Relaxed crystal structures

Mg5SiSb2 (I-4m2), relaxed in r2SCAN:
{"group": "I-4m2", "cell": {"a": 4.59, "c": 19.915}, "sites": [["Si", "2a", 0, 0, 0], ["Sb", "4e", 0, 0, 0.3358], ["Mg", "2c", 0, 0.5, 0.25], ["Mg", "4f", 0, 0.5, 0.0762], ["Mg", "4f", 0, 0.5, 0.9177]]}

Mg3Be4CO2N2 (R-3m), relaxed in r2SCAN:
{"group": "R-3m", "cell": {"a": 2.979, "c": 37.228}, "sites": [["C", "3a", 0, 0, 0], ["Mg", "3b", 0, 0, 0.5], ["Mg", "6c", 0, 0, 0.2319], ["Be", "6c", 0, 0, 0.35], ["Be", "6c", 0, 0, 0.0509], ["N", "6c", 0, 0, 0.3973], ["O", "6c", 0, 0, 0.1341]]}

Mg2Be3CN2 (P63/mmc), relaxed in r2SCAN:
{"group": "P6_3/mmc", "cell": {"a": 3.033, "c": 16.694}, "sites": [["C", "2c", "1/3", "2/3", 0.25], ["Be", "2d", "1/3", "2/3", 0.75], ["Mg", "4e", 0, 0, 0.151], ["N", "4f", "1/3", "2/3", 0.9333], ["Be", "4f", "1/3", "2/3", 0.0381]]}
